Relaxed point defects in HfO2 (P21/c)

Each is one defect in a periodic cell, named by the atoms that it adds and removes. Nearby atoms may have rearranged, and its site needn't be the most stable one. Unless it was free, the lattice is the bulk crystal's, which may come from another functional.

Nb in place of one Hf atom (Hf47NbO96, atomic moments summing to 0.9 μB), relaxed in r2SCAN:
144
Lattice="-4.2497 10.3618 -5.2184 -4.2497 -10.3618 -5.2184 -6.8444 0 10.4574" pbc="T T T"
Nb -7.608 0.242 -8.901
O -8.697 -1.341 -7.692
O -6.86 -4.308 -7.022
O -6.89 0.854 -7.022
Hf -10.259 -0.217 -6.734
Hf -8.037 -2.808 -6.295
Hf -8.05 2.384 -6.292
O -6.323 -1.716 -6.012
O -6.319 3.453 -6.026
O -4.49 -9.099 -5.334
O -4.493 -3.924 -5.334
O -9.61 1.258 -5.319
O -4.499 1.251 -5.339
O -4.492 6.438 -5.336
O -9.125 -1.256 -5.088
O -7.294 -3.461 -4.404
O -7.294 1.718 -4.412
O -7.286 6.907 -4.406
Hf -5.576 -7.553 -4.129
Hf -10.693 -2.373 -4.121
Hf -5.577 -2.373 -4.126
Hf -5.576 2.805 -4.132
Hf -5.563 8.009 -4.124
Hf -8.471 -4.964 -3.686
Hf -3.356 -4.963 -3.693
Hf -8.471 0.216 -3.684
Hf -3.355 0.215 -3.693
Hf -8.465 5.404 -3.687
Hf -3.356 5.397 -3.695
O -6.752 -6.049 -3.408
O -11.867 -0.869 -3.401
O -6.751 -0.869 -3.405
O -6.751 4.311 -3.411
O -4.945 -9.018 -2.696
O -10.039 -3.847 -2.715
O -4.922 -3.846 -2.72
O -10.038 1.335 -2.713
O -4.923 1.334 -2.723
O -4.921 6.517 -2.723
O -4.441 -6.512 -2.487
O -9.556 -1.333 -2.478
O -4.438 -1.334 -2.485
O -9.554 3.848 -2.481
O -4.441 3.845 -2.488
O -7.727 -4.31 -1.794
O -2.609 -4.31 -1.802
O -12.841 0.872 -1.791
O -7.726 0.871 -1.795
O -2.609 0.871 -1.803
O -7.726 6.051 -1.796
Hf -6.011 -5.394 -1.517
Hf -11.125 -0.217 -1.509
Hf -6.008 -0.217 -1.516
Hf -6.007 4.964 -1.519
Hf -8.903 -2.806 -1.073
Hf -3.78 -2.805 -1.075
Hf -8.901 2.373 -1.074
Hf -3.786 2.373 -1.081
Hf -8.902 7.555 -1.073
O -7.184 -6.9 -0.795
O -12.295 -1.724 -0.791
O -7.185 -1.719 -0.794
O -2.064 -1.712 -0.795
O -7.184 3.461 -0.797
O -2.069 3.46 -0.8
O -7.188 8.642 -0.791
O -10.468 -3.928 -0.104
O -5.351 -3.922 -0.109
O -10.472 1.258 -0.102
O -5.356 1.257 -0.111
O -10.471 6.436 -0.104
O -5.357 6.437 -0.11
O -9.99 -6.438 0.132
O -4.873 -6.435 0.124
O -9.986 -1.256 0.133
O -4.872 -1.255 0.126
O -9.988 3.924 0.132
O -4.872 3.925 0.124
O -8.161 -8.639 0.818
O -13.267 -3.478 0.813
O -8.158 -3.461 0.817
O -13.282 1.724 0.81
O -8.16 1.72 0.816
O -3.043 1.722 0.811
O -8.16 6.901 0.817
Hf -6.443 -7.554 1.097
Hf -11.561 -2.378 1.1
Hf -6.442 -2.372 1.095
Hf -11.552 2.811 1.101
Hf -6.441 2.807 1.094
Hf -9.335 -4.964 1.538
Hf -9.337 0.217 1.538
Hf -4.22 0.219 1.535
Hf -9.333 5.398 1.539
O -7.618 -6.051 1.818
O -12.746 -0.901 1.837
O -7.619 -0.869 1.816
O -2.51 -0.871 1.818
O -12.735 4.305 1.824
O -7.616 4.31 1.814
O -10.902 -3.848 2.51
O -5.787 -3.846 2.502
O -10.914 1.332 2.507
O -5.792 1.335 2.503
O -10.904 6.513 2.508
O -10.421 -6.513 2.741
O -10.424 -1.334 2.745
O -5.309 -1.334 2.737
O -10.42 3.843 2.741
O -5.305 3.847 2.736
O -10.42 9.027 2.74
O -8.592 -4.312 3.43
O -8.597 0.868 3.429
O -3.483 0.87 3.427
O -8.589 6.048 3.425
Hf -11.99 -5.397 3.715
Hf -6.873 -5.397 3.706
Hf -11.989 -0.227 3.711
Hf -6.877 -0.216 3.708
Hf -11.988 4.963 3.714
Hf -6.874 4.962 3.707
Hf -9.769 -7.983 4.14
Hf -4.653 2.374 4.146
Hf -9.768 -2.809 4.152
Hf -9.772 2.37 4.15
Hf -9.766 7.553 4.15
O -8.049 -6.903 4.43
O -8.051 -1.721 4.43
O -8.053 3.458 4.428
O -6.223 1.255 5.115
O -5.739 -1.256 5.349
O -10.823 9.1 5.347
O -10.852 -6.434 5.356
O -10.853 -1.258 5.357
O -10.855 3.923 5.355
O -9.024 -3.462 6.042
O -9.029 1.719 6.04
Hf -7.306 -2.374 6.32
Hf -7.31 2.807 6.318
Hf -5.085 0.217 6.756
O -8.483 -0.872 7.045
O -8.485 4.305 7.046
O -6.655 1.335 7.728
Hf -7.734 -0.217 8.934

Nb in place of one Hf atom (Hf23NbO48, charge +1), loosely relaxed in HSE06:
72
Lattice="5.9795 -5.1809 -5.2321 5.9795 5.1809 -5.2321 3.3849 0 10.4436" pbc="T T T"
O 8.501 0.887 -7.058
Hf 10.187 -0.237 -6.755
Hf 7.295 -2.792 -6.342
Hf 7.323 2.363 -6.323
O 9.01 -1.728 -6.005
O 10.849 1.269 -5.375
O 6.214 -1.259 -5.113
O 11.325 -1.255 -5.114
O 6.246 3.978 -5.05
O 8.027 -3.519 -4.403
O 8.057 1.714 -4.436
Hf 9.766 2.796 -4.165
Hf 9.797 -2.363 -4.134
Hf 6.878 0.215 -3.702
Hf 11.998 0.222 -3.714
O 8.579 -0.901 -3.415
O 5.357 -3.879 -2.782
O 10.429 1.329 -2.757
O 5.315 1.337 -2.732
O 5.768 -1.343 -2.5
O 10.906 -1.338 -2.509
O 5.8 3.865 -2.494
O 7.593 -4.325 -1.866
O 2.501 0.887 -1.808
O 7.625 0.872 -1.828
O 12.742 0.887 -1.839
Hf 14.439 -0.214 -1.555
Hf 4.214 -0.209 -1.528
Hf 9.337 -0.218 -1.541
Hf 6.441 -2.788 -1.087
Hf 6.454 2.368 -1.091
O 3.039 -1.708 -0.791
O 8.157 -1.722 -0.813
O 8.158 3.471 -0.811
O 4.871 1.261 -0.118
O 9.996 1.259 -0.138
O 5.353 -1.258 0.115
O 10.465 -1.257 0.105
O 7.195 -3.478 0.764
O 7.187 1.715 0.786
O 12.311 1.707 0.771
Hf 8.897 -2.368 1.071
Hf 8.902 2.805 1.077
Nb 0.909 0.244 1.511
Hf 6.01 0.221 1.52
Hf 11.127 0.217 1.507
O 7.713 -0.882 1.81
O 12.832 -0.891 1.822
O 2.531 -0.849 1.793
O 7.724 4.303 1.809
O 9.554 -3.839 2.485
O 4.431 1.331 2.491
O 9.567 1.328 2.476
O 4.865 -1.33 2.717
O 10.033 -1.33 2.72
O 10.027 3.848 2.742
O 6.751 0.879 3.399
Hf 3.357 -0.213 3.711
Hf 8.464 -0.207 3.683
Hf 5.572 -2.808 4.13
Hf 5.587 2.375 4.142
O 7.288 -1.711 4.42
O 7.318 3.465 4.433
O 9.155 -3.934 5.113
O 4.011 1.255 5.099
O 9.136 1.273 5.093
O 4.486 -1.255 5.345
O 6.322 1.719 6.021
Hf 8.019 -2.354 6.29
Hf 8.034 2.806 6.315
Hf 5.142 0.22 6.752
O 6.849 -0.872 7.038

Nb in place of one Hf atom (Hf23NbO48, atomic moments summing to 0.9 μB), loosely relaxed in HSE06:
72
Lattice="5.9795 -5.1809 -5.2321 5.9795 5.1809 -5.2321 3.3849 0 10.4436" pbc="T T T"
O 8.488 0.876 -7.052
Hf 10.201 -0.217 -6.763
Hf 7.31 -2.806 -6.325
Hf 7.313 2.374 -6.315
O 9.02 -1.717 -6.024
O 10.86 1.252 -5.35
O 6.217 -1.255 -5.109
O 11.33 -1.261 -5.109
O 6.246 3.918 -5.112
O 8.046 -3.471 -4.447
O 8.062 1.696 -4.444
Hf 9.761 2.802 -4.151
Hf 9.771 -2.371 -4.148
Hf 6.878 0.216 -3.704
Hf 11.995 0.216 -3.707
O 8.586 -0.89 -3.411
O 5.301 -3.845 -2.717
O 5.319 1.333 -2.739
O 10.431 1.329 -2.741
O 5.784 -1.335 -2.495
O 10.901 -1.336 -2.499
O 5.778 3.842 -2.484
O 7.595 -4.32 -1.831
O 2.512 0.88 -1.823
O 7.628 0.876 -1.825
O 12.747 0.881 -1.832
Hf 4.218 -0.217 -1.532
Hf 9.336 -0.22 -1.536
Hf 14.458 -0.218 -1.542
Hf 6.433 -2.802 -1.081
Hf 6.449 2.37 -1.091
O 3.051 -1.719 -0.798
O 8.158 -1.723 -0.807
O 8.155 3.47 -0.797
O 4.882 1.254 -0.126
O 9.998 1.256 -0.132
O 5.355 -1.26 0.119
O 10.465 -1.258 0.111
O 7.195 -3.475 0.784
O 7.192 1.711 0.789
O 12.308 1.711 0.78
Hf 8.9 -2.373 1.075
Hf 8.904 2.809 1.075
Nb 0.905 0.24 1.539
Hf 6.012 0.218 1.522
Hf 11.129 0.218 1.518
O 2.594 -0.91 1.826
O 7.719 -0.881 1.81
O 12.831 -0.885 1.811
O 7.724 4.298 1.817
O 9.565 -3.847 2.479
O 4.442 1.33 2.486
O 9.561 1.332 2.48
O 4.914 -1.334 2.729
O 10.031 -1.332 2.723
O 10.036 3.847 2.718
O 6.759 0.88 3.4
Hf 3.354 -0.225 3.689
Hf 8.468 -0.215 3.689
Hf 5.583 -2.812 4.136
Hf 5.586 2.372 4.141
O 7.293 -1.714 4.423
O 7.298 3.477 4.431
O 9.136 -3.921 5.099
O 4.016 1.255 5.096
O 9.132 1.259 5.092
O 4.489 -1.256 5.338
O 6.333 1.718 6.014
Hf 8.039 -2.374 6.3
Hf 8.052 2.825 6.306
Hf 5.154 0.22 6.742
O 6.86 -0.879 7.033

Nb in place of one Hf atom (Hf23NbO48, charge -1, atomic moments summing to 1.8 μB), loosely relaxed in HSE06:
72
Lattice="5.9795 -5.1809 -5.2321 5.9795 5.1809 -5.2321 3.3849 0 10.4436" pbc="T T T"
O 8.463 0.856 -7.038
Hf 10.208 -0.207 -6.772
Hf 7.329 -2.826 -6.294
Hf 7.301 2.381 -6.317
O 9.028 -1.705 -6.045
O 10.863 1.248 -5.33
O 6.201 3.871 -5.179
O 6.218 -1.258 -5.107
O 11.339 -1.253 -5.115
O 8.075 -3.413 -4.462
O 8.047 1.721 -4.435
Hf 9.747 -2.372 -4.165
Hf 9.762 2.814 -4.148
Hf 6.875 0.218 -3.711
Hf 11.985 0.218 -3.702
O 8.601 -0.852 -3.419
O 5.314 1.32 -2.751
O 5.216 -3.814 -2.671
O 10.426 1.341 -2.733
O 5.802 -1.327 -2.5
O 10.896 -1.326 -2.494
O 5.746 3.8 -2.486
O 7.632 -4.276 -1.803
O 2.521 0.871 -1.832
O 7.623 0.882 -1.824
O 12.74 0.882 -1.831
Hf 4.224 -0.225 -1.541
Hf 9.33 -0.215 -1.535
Hf 14.459 -0.22 -1.543
Hf 6.436 -2.812 -1.092
Hf 6.435 2.369 -1.094
O 3.055 -1.73 -0.812
O 8.154 -1.705 -0.797
O 8.149 3.473 -0.803
O 4.887 1.252 -0.134
O 9.989 1.26 -0.131
O 5.355 -1.255 0.114
O 10.461 -1.255 0.116
O 7.19 -3.465 0.796
O 7.192 1.712 0.79
O 12.292 1.72 0.788
Hf 8.903 -2.374 1.078
Hf 8.902 2.815 1.068
Hf 6.011 0.219 1.522
Hf 11.126 0.217 1.525
Nb 0.854 0.213 1.555
O 2.641 -0.894 1.824
O 7.722 -0.878 1.809
O 12.824 -0.875 1.796
O 7.72 4.3 1.814
O 9.57 -3.859 2.474
O 4.454 1.339 2.482
O 9.552 1.339 2.478
O 4.942 -1.331 2.732
O 10.024 -1.34 2.726
O 10.043 3.847 2.696
O 6.763 0.884 3.398
Hf 3.345 -0.216 3.67
Hf 8.471 -0.226 3.693
Hf 5.583 -2.807 4.139
Hf 5.579 2.375 4.134
O 7.286 -1.708 4.425
O 7.264 3.489 4.422
O 9.085 -3.903 5.08
O 9.125 1.244 5.089
O 4.018 1.261 5.096
O 4.485 -1.253 5.33
O 6.332 1.714 6.004
Hf 8.057 -2.395 6.308
Hf 8.048 2.832 6.293
Hf 5.159 0.217 6.736
O 6.867 -0.883 7.026

Nb in place of one Hf atom (Hf23NbO48, charge -2, atomic moments summing to 0.9 μB), loosely relaxed in HSE06:
72
Lattice="5.9795 -5.1809 -5.2321 5.9795 5.1809 -5.2321 3.3849 0 10.4436" pbc="T T T"
O 8.422 0.822 -7.01
Hf 10.234 -0.212 -6.779
Hf 7.345 -2.836 -6.292
Hf 7.296 2.382 -6.311
O 9.036 -1.715 -6.051
O 10.857 1.25 -5.293
O 6.197 3.88 -5.185
O 6.248 -1.253 -5.118
O 11.357 -1.251 -5.116
O 8.114 -3.424 -4.486
O 8.033 1.738 -4.418
Hf 9.744 -2.374 -4.182
Hf 4.74 -2.435 -4.124
Hf 9.747 2.835 -4.134
Hf 6.877 0.214 -3.711
Hf 11.983 0.228 -3.702
Nb 6.749 -4.871 -3.63
O 8.611 -0.843 -3.423
O 5.313 1.319 -2.755
O 10.425 1.349 -2.718
O 5.043 -3.787 -2.576
O 5.813 -1.287 -2.487
O 10.901 -1.321 -2.492
O 5.764 3.776 -2.498
O 7.599 -4.302 -1.762
O 2.525 0.862 -1.846
O 7.627 0.88 -1.822
O 12.745 0.883 -1.836
Hf 4.223 -0.235 -1.545
Hf 9.333 -0.216 -1.534
Hf 14.472 -0.223 -1.545
Hf 6.415 -2.813 -1.113
Hf 6.435 2.37 -1.103
O 3.051 -1.739 -0.81
O 8.156 -1.711 -0.808
O 8.156 3.462 -0.808
O 4.903 1.249 -0.143
O 9.991 1.258 -0.126
O 5.352 -1.255 0.115
O 10.462 -1.256 0.115
O 7.192 -3.463 0.798
O 7.196 1.708 0.789
O 12.306 1.699 0.785
Hf 8.903 -2.384 1.07
Hf 8.903 2.815 1.063
Hf 6.01 0.218 1.52
Hf 11.132 0.219 1.537
O 7.723 -0.881 1.803
O 12.818 -0.887 1.804
O 2.64 -0.85 1.807
O 7.722 4.297 1.809
O 9.583 -3.871 2.452
O 4.458 1.344 2.479
O 9.542 1.34 2.477
O 10.017 -1.354 2.721
O 4.949 -1.33 2.733
O 10.053 3.842 2.687
O 6.766 0.883 3.395
Hf 3.33 -0.215 3.648
Hf 8.475 -0.234 3.694
Hf 5.582 2.374 4.131
Hf 5.598 -2.808 4.152
O 7.296 -1.705 4.426
O 7.259 3.494 4.42
O 9.066 -3.891 5.031
O 9.12 1.241 5.091
O 4.022 1.259 5.083
O 4.488 -1.257 5.326
O 6.338 1.716 5.998
Hf 8.063 2.844 6.29
Hf 5.182 0.206 6.725
O 6.887 -0.889 7.021

Nb in place of one Hf atom (Hf23NbO48, charge -3), loosely relaxed in HSE06:
72
Lattice="5.9795 -5.1809 -5.2321 5.9795 5.1809 -5.2321 3.3849 0 10.4436" pbc="T T T"
O 8.422 0.806 -7.01
Hf 10.22 -0.219 -6.781
Hf 7.337 -2.891 -6.263
Hf 7.299 2.373 -6.345
O 9.029 -1.707 -6.023
O 10.867 1.244 -5.296
O 6.294 3.79 -5.236
O 11.359 -1.255 -5.108
O 6.23 -1.24 -5.112
O 8.085 -3.41 -4.454
O 8.053 1.714 -4.439
Hf 9.726 -2.367 -4.181
Hf 9.74 2.836 -4.153
Hf 4.717 -2.437 -4.124
Nb 6.66 -4.907 -3.764
Hf 6.867 0.226 -3.728
Hf 11.99 0.225 -3.688
O 8.604 -0.84 -3.412
O 5.335 1.331 -2.761
O 10.421 1.354 -2.726
O 5.049 -3.797 -2.585
O 5.829 -1.304 -2.49
O 10.898 -1.316 -2.487
O 5.769 3.79 -2.489
O 2.577 0.889 -1.879
O 7.571 -4.28 -1.833
O 7.633 0.894 -1.826
O 12.742 0.902 -1.839
Hf 4.234 -0.231 -1.565
Hf 9.324 -0.212 -1.534
Hf 14.515 -0.201 -1.496
Hf 6.415 -2.826 -1.113
Hf 6.424 2.372 -1.112
O 3.076 -1.749 -0.837
O 8.146 -1.704 -0.801
O 8.138 3.486 -0.807
O 4.896 1.25 -0.145
O 9.975 1.266 -0.138
O 5.355 -1.252 0.117
O 10.45 -1.25 0.116
O 7.206 -3.481 0.784
O 7.199 1.711 0.779
O 12.274 1.707 0.791
Hf 8.908 -2.382 1.076
Hf 8.906 2.836 1.063
Hf 6.01 0.227 1.513
Hf 11.121 0.207 1.547
O 2.611 -0.865 1.784
O 7.704 -0.892 1.803
O 7.724 4.294 1.834
O 12.74 -0.923 1.859
O 9.6 -3.882 2.44
O 4.456 1.346 2.47
O 9.532 1.345 2.468
O 9.985 -1.365 2.728
O 4.921 -1.321 2.721
O 10.083 3.85 2.661
O 6.77 0.903 3.374
Hf 3.292 -0.196 3.614
Hf 8.473 -0.24 3.705
Hf 5.584 -2.802 4.148
Hf 5.597 2.38 4.137
O 7.244 -1.659 4.435
O 7.259 3.525 4.424
O 8.948 -3.752 4.967
O 9.124 1.235 5.077
O 4.013 1.272 5.064
O 4.472 -1.24 5.309
O 6.345 1.73 5.977
Hf 8.096 2.93 6.27
Hf 5.195 0.221 6.708
O 6.895 -0.873 7.011

Ta in place of one Hf atom (Hf23O48Ta, charge -1, atomic moments summing to 1.6 μB), loosely relaxed in r2SCAN:
72
Lattice="5.9795 -5.1809 -5.2321 5.9795 5.1809 -5.2321 3.3849 0 10.4436" pbc="T T T"
O 8.458 0.844 -7.019
Hf 10.211 -0.209 -6.76
Hf 7.323 -2.835 -6.293
Hf 7.3 2.38 -6.32
O 9.031 -1.725 -6.042
O 10.846 1.255 -5.325
O 6.246 3.877 -5.17
O 6.229 -1.256 -5.111
O 11.346 -1.254 -5.118
O 8.056 -3.422 -4.431
O 8.039 1.729 -4.421
Hf 9.745 -2.378 -4.157
Hf 9.753 2.821 -4.146
Ta 6.814 -4.953 -3.695
Hf 6.874 0.219 -3.711
Hf 11.982 0.217 -3.705
O 8.606 -0.843 -3.428
O 5.206 -3.839 -2.675
O 5.311 1.333 -2.741
O 10.419 1.343 -2.73
O 5.804 -1.33 -2.5
O 10.909 -1.328 -2.496
O 5.793 3.825 -2.495
O 7.597 -4.302 -1.831
O 2.523 0.867 -1.828
O 7.617 0.869 -1.809
O 12.74 0.881 -1.826
Hf 4.225 -0.225 -1.535
Hf 9.332 -0.215 -1.533
Hf 14.468 -0.215 -1.543
Hf 6.432 -2.814 -1.094
Hf 6.437 2.375 -1.098
O 3.064 -1.742 -0.824
O 8.162 -1.722 -0.813
O 8.157 3.468 -0.814
O 4.881 1.253 -0.129
O 9.981 1.259 -0.129
O 5.368 -1.256 0.113
O 10.47 -1.255 0.115
O 7.194 -3.472 0.792
O 7.189 1.72 0.797
O 12.285 1.724 0.798
Hf 8.905 -2.377 1.079
Hf 8.906 2.814 1.069
Hf 6.009 0.221 1.517
Hf 11.125 0.214 1.53
O 2.603 -0.866 1.791
O 7.721 -0.878 1.799
O 12.82 -0.879 1.812
O 7.725 4.304 1.806
O 9.567 -3.859 2.478
O 4.443 1.339 2.488
O 9.544 1.337 2.481
O 4.92 -1.327 2.724
O 10.03 -1.345 2.726
O 10.053 3.845 2.693
O 6.757 0.878 3.405
Hf 3.339 -0.207 3.666
Hf 8.473 -0.227 3.695
Hf 5.579 -2.807 4.139
Hf 5.584 2.377 4.136
O 7.288 -1.713 4.416
O 7.286 3.487 4.42
O 9.069 -3.899 5.085
O 9.117 1.243 5.092
O 4.008 1.26 5.094
O 4.493 -1.249 5.325
O 6.331 1.729 6.014
Hf 8.064 -2.4 6.309
Hf 8.067 2.848 6.301
Hf 5.167 0.218 6.73
O 6.878 -0.869 7.013

Ta in place of one Hf atom (Hf23O48Ta, charge -3), loosely relaxed in r2SCAN:
72
Lattice="5.9795 -5.1809 -5.2321 5.9795 5.1809 -5.2321 3.3849 0 10.4436" pbc="T T T"
O 8.433 0.801 -6.98
Hf 10.217 -0.234 -6.75
Hf 7.301 2.371 -6.328
Hf 7.318 -2.904 -6.25
O 9.039 -1.741 -6.006
O 10.859 1.249 -5.292
O 6.363 3.797 -5.173
O 11.377 -1.254 -5.101
O 6.246 -1.235 -5.1
O 8.064 -3.426 -4.404
O 8.058 1.716 -4.409
Hf 9.735 -2.374 -4.16
Hf 4.71 -2.411 -4.103
Hf 9.745 2.836 -4.141
Ta 6.701 -4.919 -3.77
Hf 6.873 0.226 -3.71
Hf 12.005 0.218 -3.672
O 8.612 -0.838 -3.405
O 5.343 1.348 -2.735
O 10.425 1.349 -2.716
O 5.098 -3.849 -2.615
O 5.83 -1.31 -2.475
O 10.917 -1.32 -2.477
O 5.839 3.832 -2.501
O 7.55 -4.311 -1.861
O 2.592 0.893 -1.864
O 7.636 0.882 -1.798
O 12.753 0.901 -1.816
Hf 4.239 -0.222 -1.541
Hf 9.334 -0.215 -1.518
Hf 14.544 -0.196 -1.461
Hf 6.421 -2.828 -1.101
Hf 6.433 2.38 -1.101
O 3.091 -1.759 -0.831
O 8.158 -1.721 -0.802
O 8.153 3.486 -0.804
O 4.897 1.251 -0.124
O 9.977 1.262 -0.122
O 5.374 -1.255 0.132
O 10.464 -1.252 0.128
O 7.218 -3.494 0.787
O 7.204 1.716 0.798
O 12.27 1.724 0.822
Hf 8.915 -2.383 1.093
Hf 8.915 2.835 1.083
Hf 6.014 0.23 1.522
Hf 11.126 0.205 1.566
O 7.706 -0.895 1.808
O 2.582 -0.839 1.77
O 7.742 4.295 1.842
O 12.756 -0.916 1.879
O 9.593 -3.874 2.467
O 4.448 1.343 2.492
O 9.529 1.345 2.489
O 9.997 -1.362 2.739
O 4.905 -1.323 2.731
O 10.111 3.852 2.681
O 6.768 0.89 3.395
Hf 3.31 -0.194 3.637
Hf 8.483 -0.24 3.719
Hf 5.589 -2.807 4.162
Hf 5.609 2.382 4.152
O 7.258 -1.67 4.44
O 7.296 3.497 4.428
O 8.945 -3.765 5.05
O 9.117 1.234 5.102
O 4.001 1.268 5.08
O 4.487 -1.237 5.323
O 6.338 1.743 6.001
Hf 8.107 2.927 6.284
Hf 5.194 0.228 6.725
O 6.905 -0.847 7.015

Ta in place of one Hf atom (Hf23O48Ta, charge -2, atomic moments summing to 0.8 μB), loosely relaxed in r2SCAN:
72
Lattice="5.9795 -5.1809 -5.2321 5.9795 5.1809 -5.2321 3.3849 0 10.4436" pbc="T T T"
O 8.427 0.812 -6.993
Hf 10.233 -0.223 -6.761
Hf 7.337 -2.836 -6.298
Hf 7.299 2.378 -6.316
O 9.035 -1.74 -6.038
O 10.843 1.255 -5.297
O 6.273 3.891 -5.172
O 6.256 -1.252 -5.117
O 11.366 -1.255 -5.115
O 8.091 -3.448 -4.455
O 8.028 1.74 -4.402
Hf 9.746 -2.383 -4.167
Hf 4.732 -2.425 -4.121
Hf 9.743 2.832 -4.137
Ta 6.759 -4.887 -3.653
Hf 6.875 0.212 -3.707
Hf 11.982 0.224 -3.706
O 8.615 -0.842 -3.427
O 5.314 1.337 -2.74
O 10.422 1.348 -2.717
O 5.075 -3.831 -2.608
O 5.805 -1.292 -2.483
O 10.917 -1.324 -2.487
O 5.839 3.81 -2.516
O 7.569 -4.329 -1.806
O 2.52 0.853 -1.833
O 7.624 0.865 -1.805
O 12.751 0.88 -1.829
Hf 4.225 -0.231 -1.532
Hf 9.336 -0.219 -1.528
Hf 14.486 -0.218 -1.543
Hf 6.412 -2.814 -1.114
Hf 6.435 2.373 -1.101
O 3.065 -1.752 -0.82
O 8.165 -1.731 -0.82
O 8.16 3.464 -0.813
O 4.894 1.249 -0.132
O 9.987 1.256 -0.123
O 5.366 -1.256 0.119
O 10.471 -1.257 0.119
O 7.202 -3.479 0.791
O 7.197 1.712 0.799
O 12.306 1.699 0.794
Hf 8.903 -2.385 1.073
Hf 8.909 2.814 1.067
Hf 6.007 0.221 1.518
Hf 11.135 0.215 1.548
O 7.72 -0.882 1.797
O 12.816 -0.894 1.826
O 2.603 -0.833 1.781
O 7.727 4.298 1.807
O 9.578 -3.868 2.46
O 4.445 1.342 2.492
O 9.534 1.339 2.484
O 10.023 -1.355 2.723
O 4.928 -1.329 2.727
O 10.064 3.84 2.684
O 6.761 0.877 3.406
Hf 3.332 -0.209 3.652
Hf 8.48 -0.235 3.7
Hf 5.591 2.378 4.139
Hf 5.595 -2.812 4.152
O 7.3 -1.716 4.417
O 7.292 3.49 4.424
O 9.078 -3.896 5.051
O 9.116 1.242 5.098
O 4.014 1.256 5.085
O 4.5 -1.254 5.322
O 6.336 1.734 6.014
Hf 8.088 2.862 6.301
Hf 5.188 0.21 6.723
O 6.895 -0.871 7.011

Ta in place of one Hf atom (Hf23O48Ta, atomic moments summing to 0.8 μB), relaxed in r2SCAN:
72
Lattice="5.9795 -5.1809 -5.2321 5.9795 5.1809 -5.2321 3.3849 0 10.4436" pbc="T T T"
O 8.477 0.867 -7.038
Hf 10.2 -0.214 -6.758
Hf 7.306 -2.805 -6.328
Hf 7.31 2.377 -6.32
O 9.021 -1.73 -6.033
O 10.846 1.257 -5.346
O 6.222 -1.253 -5.113
O 11.331 -1.26 -5.115
O 6.279 3.93 -5.116
O 8.035 -3.482 -4.434
O 8.049 1.71 -4.431
Hf 9.76 -2.377 -4.148
Hf 9.756 2.81 -4.149
Hf 6.873 0.219 -3.708
Hf 11.987 0.217 -3.711
O 8.588 -0.877 -3.425
O 5.278 -3.847 -2.715
O 5.309 1.347 -2.736
O 10.42 1.333 -2.739
O 5.784 -1.333 -2.5
O 10.907 -1.337 -2.504
O 5.807 3.857 -2.491
O 7.57 -4.338 -1.838
O 2.503 0.871 -1.817
O 7.617 0.865 -1.813
O 12.74 0.877 -1.826
Hf 4.217 -0.213 -1.531
Hf 9.335 -0.218 -1.536
Hf 14.459 -0.21 -1.546
Hf 6.428 -2.799 -1.088
Hf 6.445 2.373 -1.092
O 3.061 -1.73 -0.815
O 8.164 -1.735 -0.824
O 8.16 3.465 -0.811
O 4.872 1.255 -0.124
O 9.986 1.258 -0.13
O 5.364 -1.255 0.113
O 10.47 -1.255 0.108
O 7.189 -3.47 0.786
O 7.184 1.722 0.798
O 12.299 1.72 0.789
Hf 8.898 -2.372 1.073
Hf 8.904 2.811 1.076
Ta 0.878 0.234 1.541
Hf 6.007 0.221 1.517
Hf 11.124 0.218 1.518
O 2.58 -0.886 1.802
O 7.72 -0.873 1.797
O 12.831 -0.877 1.809
O 7.725 4.308 1.804
O 9.554 -3.843 2.48
O 4.429 1.333 2.49
O 9.55 1.336 2.482
O 4.908 -1.331 2.723
O 10.034 -1.33 2.719
O 10.042 3.849 2.713
O 6.75 0.875 3.409
Hf 3.351 -0.217 3.685
Hf 8.469 -0.212 3.69
Hf 5.575 -2.809 4.133
Hf 5.583 2.378 4.14
O 7.296 -1.722 4.41
O 7.31 3.474 4.422
O 9.133 -3.926 5.105
O 4.006 1.256 5.095
O 9.12 1.263 5.093
O 4.494 -1.253 5.332
O 6.327 1.734 6.024
Hf 8.038 -2.372 6.301
Hf 8.058 2.838 6.306
Hf 5.152 0.223 6.736
O 6.865 -0.865 7.016
